Relaxed surfaces of Sc2InSe (P63/mmc)

Miller indices refer to the conventional cell with roughly a = 3.7 Å, c = 15.4 Å. A slab's termination, or an adsorbate's site, needn't be the most stable one. Unless it was free, the lattice is the bulk crystal's, which may come from another functional.

A (10-10) slab (6 In, 12 Sc and 6 Se atoms), relaxed in RPBE:
24
Lattice="3.727 0 0 0 15.6142 0 0 0 25.659" pbc="T T F"
In 1.864 3.904 8.366
Sc 0 1.581 8.887
Sc 0 6.226 8.887
Se 1.864 8.153 9.344
Se 1.864 15.268 9.344
Sc 0 9.482 10.812
Sc 0 13.939 10.812
In 0 3.904 11.059
Sc 1.864 1.494 11.605
Sc 1.864 6.314 11.605
In 1.864 11.711 11.904
Se 0 0 12.83
Se 0 7.807 12.83
In 1.864 3.904 13.755
Sc 1.864 9.301 14.054
Sc 1.864 14.121 14.054
In 0 11.711 14.6
Sc 0 1.675 14.847
Sc 0 6.132 14.847
Se 1.864 0.346 16.315
Se 1.864 7.461 16.315
Sc 0 9.389 16.772
Sc 0 14.033 16.772
In 1.864 11.711 17.293

A (10-10) slab with N added as an adsorbate (12 In, 1 N, 24 Sc and 12 Se atoms), relaxed in RPBE with the first 32 atoms held:
49
Lattice="7.4541 0 0 0 15.6142 0 0 0 25.659" pbc="T T F"
In 1.864 3.904 7.116
In 5.591 3.904 7.116
Sc 0 1.581 7.637
Sc 3.727 1.581 7.637
Sc 0 6.226 7.637
Sc 3.727 6.226 7.637
Se 1.864 8.153 8.094
Se 5.591 8.153 8.094
Se 1.864 15.268 8.094
Se 5.591 15.268 8.094
Sc 0 9.482 9.562
Sc 3.727 9.482 9.562
Sc 0 13.939 9.562
Sc 3.727 13.939 9.562
In 0 3.904 9.809
In 3.727 3.904 9.809
Sc 1.864 1.494 10.355
Sc 5.591 1.494 10.355
Sc 1.864 6.314 10.355
Sc 5.591 6.314 10.355
In 1.864 11.711 10.654
In 5.591 11.711 10.654
Se 0 0 11.58
Se 3.727 0 11.58
Se 0 7.807 11.58
Se 3.727 7.807 11.58
In 1.864 3.904 12.505
In 5.591 3.904 12.505
Sc 1.864 9.301 12.804
Sc 5.591 9.301 12.804
Sc 1.864 14.121 12.804
Sc 5.591 14.121 12.804
In 3.783 11.708 13.482
In 7.398 11.707 13.481
Sc 3.732 1.7 13.576
Sc 7.449 1.7 13.575
Sc 0.05 6.107 13.564
Sc 3.677 6.107 13.564
Se 5.591 7.371 14.924
Se 1.863 0.402 15.046
Se 5.591 0.369 15.04
Se 1.864 7.538 15.081
Sc 0.021 14.127 15.533
Sc 3.705 14.129 15.532
Sc 3.938 9.433 15.809
Sc 7.244 9.435 15.809
In 1.865 11.802 16.135
N 5.591 9.938 16.746
In 5.587 12.091 16.654

A (10-10) slab with N added as an adsorbate (12 In, 1 N, 24 Sc and 12 Se atoms), relaxed in RPBE with the first 32 atoms held:
49
Lattice="7.4541 0 0 0 15.6142 0 0 0 25.659" pbc="T T F"
In 1.864 3.904 7.116
In 5.591 3.904 7.116
Sc 0 1.581 7.637
Sc 3.727 1.581 7.637
Sc 0 6.226 7.637
Sc 3.727 6.226 7.637
Se 1.864 8.153 8.094
Se 5.591 8.153 8.094
Se 1.864 15.268 8.094
Se 5.591 15.268 8.094
Sc 0 9.482 9.562
Sc 3.727 9.482 9.562
Sc 0 13.939 9.562
Sc 3.727 13.939 9.562
In 0 3.904 9.809
In 3.727 3.904 9.809
Sc 1.864 1.494 10.355
Sc 5.591 1.494 10.355
Sc 1.864 6.314 10.355
Sc 5.591 6.314 10.355
In 1.864 11.711 10.654
In 5.591 11.711 10.654
Se 0 0 11.58
Se 3.727 0 11.58
Se 0 7.807 11.58
Se 3.727 7.807 11.58
In 1.864 3.904 12.505
In 5.591 3.904 12.505
Sc 1.864 9.301 12.804
Sc 5.591 9.301 12.804
Sc 1.864 14.121 12.804
Sc 5.591 14.121 12.804
In 0 11.711 13.339
In 3.727 11.711 13.345
Sc 3.727 1.643 13.603
Sc 3.727 6.164 13.603
Sc 0 1.883 13.715
Sc 0 5.926 13.713
N 0 3.904 13.896
Se 1.863 0.329 15.079
Se 5.591 0.329 15.079
Se 1.863 7.48 15.078
Se 5.591 7.48 15.078
Sc 0 9.393 15.531
Sc 3.727 9.401 15.539
Sc 0 14.03 15.531
Sc 3.727 14.022 15.539
In 1.864 11.712 16.035
In 5.59 11.712 16.035

A (10-10) slab (12 In, 24 Sc and 12 Se atoms), relaxed in RPBE with the first 32 atoms held:
48
Lattice="7.4541 0 0 0 15.6142 0 0 0 25.659" pbc="T T F"
In 1.864 3.904 7.116
In 5.591 3.904 7.116
Sc 0 1.581 7.637
Sc 3.727 1.581 7.637
Sc 0 6.226 7.637
Sc 3.727 6.226 7.637
Se 1.864 8.153 8.094
Se 5.591 8.153 8.094
Se 1.864 15.268 8.094
Se 5.591 15.268 8.094
Sc 0 9.482 9.562
Sc 3.727 9.482 9.562
Sc 0 13.939 9.562
Sc 3.727 13.939 9.562
In 0 3.904 9.809
In 3.727 3.904 9.809
Sc 1.864 1.494 10.355
Sc 5.591 1.494 10.355
Sc 1.864 6.314 10.355
Sc 5.591 6.314 10.355
In 1.864 11.711 10.654
In 5.591 11.711 10.654
Se 0 0 11.58
Se 3.727 0 11.58
Se 0 7.807 11.58
Se 3.727 7.807 11.58
In 1.864 3.904 12.505
In 5.591 3.904 12.505
Sc 1.864 9.301 12.804
Sc 5.591 9.301 12.804
Sc 1.864 14.121 12.804
Sc 5.591 14.121 12.804
In 3.728 11.712 13.326
In 7.453 11.712 13.325
Sc 0 1.683 13.591
Sc 3.727 1.684 13.591
Sc 0 6.124 13.594
Sc 3.727 6.124 13.594
Se 5.591 0.348 15.061
Se 1.864 0.351 15.062
Se 1.863 7.459 15.063
Se 5.59 7.462 15.061
Sc 0 9.393 15.51
Sc 3.727 9.393 15.51
Sc 0.001 14.033 15.511
Sc 3.727 14.033 15.511
In 1.863 11.713 16.013
In 5.591 11.712 16.006
